Relaxed structures from a DFT study of these cases:
- solid Ru(C11H18)(cod) (C11H18 has SMILES C=C(CC(C)=C([CH2-])C)[C-](C)C); molecular crystal, 4 formula units per primitive cell
- gaseous Ru(C11H18)(cod) (C11H18 has SMILES C=C(CC(C)=C([CH2-])C)[C-](C)C); 4 formula units per primitive cell

They can include metastable forms, forms that only their symmetry keeps from distorting, and reference structures, such as a clean host or a free molecule. Many lattices were held, and may come from another functional.

The crystal (RuC19H30), relaxed in rev-vdW-DF2 with the lattice free:
{"group": "P2_1/c", "cell": {"a": 7.338, "b": 11.528, "c": 18.89, "beta": 102.02}, "sites": [["C", "4e", 0.0045, 0.1224, 0.5786], ["C", "4e", 0.0057, 0.665, 0.7274], ["C", "4e", 0.0817, 0.7386, 0.2798], ["C", "4e", 0.1491, 0.6062, 0.4753], ["C", "4e", 0.1553, 0.0409, 0.3745], ["C", "4e", 0.1616, 0.5912, 0.7063], ["C", "4e", 0.1777, 0.5811, 0.9053], ["C", "4e", 0.2214, 0.6604, 0.2672], ["C", "4e", 0.3055, 0.6643, 0.1999], ["C", "4e", 0.312, 0.6743, 0.4585], ["C", "4e", 0.3396, 0.5919, 0.7652], ["C", "4e", 0.3536, 0.6155, 0.9493], ["C", "4e", 0.3688, 0.7156, 0.0028], ["C", "4e", 0.3878, 0.0069, 0.8953], ["C", "4e", 0.415, 0.1726, 0.1007], ["C", "4e", 0.4301, 0.6169, 0.4195], ["C", "4e", 0.4849, 0.0835, 0.5754], ["C", "4e", 0.4906, 0.7312, 0.2142], ["C", "4e", 0.4909, 0.671, 0.7678], ["H", "4e", 0.0005, 0.2105, 0.5569], ["H", "4e", 0.0181, 0.2058, 0.1888], ["H", "4e", 0.0439, 0.5826, 0.4266], ["H", "4e", 0.0508, 0.063, 0.5397], ["H", "4e", 0.0582, 0.0439, 0.3216], ["H", "4e", 0.0773, 0.6545, 0.5117], ["H", "4e", 0.0833, 0.1085, 0.7469], ["H", "4e", 0.0878, 0.2016, 0.8214], ["H", "4e", 0.0935, 0.0964, 0.4115], ["H", "4e", 0.1131, 0.5006, 0.6972], ["H", "4e", 0.1151, 0.1202, 0.6281], ["H", "4e", 0.1921, 0.6204, 0.6543], ["H", "4e", 0.1986, 0.524, 0.503], ["H", "4e", 0.2053, 0.7029, 0.1542], ["H", "4e", 0.2181, 0.5736, 0.2899], ["H", "4e", 0.2385, 0.0267, 0.8786], ["H", "4e", 0.2783, 0.7022, 0.0419], ["H", "4e", 0.2861, 0.0822, 0.3688], ["H", "4e", 0.3229, 0.2282, 0.0623], ["H", "4e", 0.3277, 0.5746, 0.183], ["H", "4e", 0.3425, 0.1227, 0.1358], ["H", "4e", 0.3498, 0.1102, 0.5437], ["H", "4e", 0.3693, 0.1376, 0.709], ["H", "4e", 0.3797, 0.5056, 0.7869], ["H", "4e", 0.3946, 0.1715, 0.2626], ["H", "4e", 0.4436, 0.0644, 0.9416], ["H", "4e", 0.4571, 0.0298, 0.8508], ["H", "4e", 0.4763, 0.2357, 0.8369], ["H", "4e", 0.4807, 0.004, 0.6064], ["H", "4e", 0.4866, 0.2212, 0.4657], ["Ru", "4e", 0.3429, 0.7148, 0.8511]]}

A free molecule (19 C, 30 H and 1 Ru atoms), relaxed in rev-vdW-DF2:
50
pbc="F F F"
H 0.805 3.091 -0.847
H -0.81 2.877 -0.163
H -0.615 3.511 -1.816
H 1.734 1.556 -2.6
H 0.389 2.157 -3.583
H 0.666 0.413 -3.445
H -1.279 2.209 2.117
H -3.002 1.858 2.324
H -2.47 2.886 0.985
H -2.892 -0.536 3.222
H -1.33 0.292 3.289
H -1.393 -1.487 3.156
H 1.838 -2.127 2.778
H 2.988 -1.471 1.624
H 3.571 0.864 0.716
H 2.663 1.623 -0.591
H 2.35 -3.5 0.517
H 0.724 -3.451 1.202
H 3.535 -1.266 -0.345
H 3.443 -0.232 -1.761
H -2.97 1.925 -0.941
H -3.43 0.214 -0.973
H -2.422 -1.912 -0.272
H -1.551 -2.592 1.18
H -0.553 -1.015 -2.895
H -2.155 -1.41 -2.101
H 0.449 -0.279 2.503
H 1.057 1.628 1.204
H 0.36 -2.938 -1.128
H 1.405 -1.172 -2.33
C -0.227 2.779 -1.08
C 0.689 1.353 -2.883
C -2.21 1.991 1.566
C -1.861 -0.55 2.825
C 1.925 -1.734 1.751
C 2.701 0.721 0.043
C 1.504 -2.818 0.746
C 2.897 -0.52 -0.848
C -2.596 0.905 -0.761
C -1.789 -1.702 0.59
C -1.283 -0.755 -2.128
C 1.058 -0.484 1.623
C 1.42 0.652 0.851
C 0.944 -2.226 -0.531
C 1.568 -1.158 -1.249
C -0.227 1.388 -1.675
C -2.109 0.762 0.682
C -1.942 -0.487 1.317
C -1.414 0.573 -1.664
Ru -0.155 -0.406 -0.202
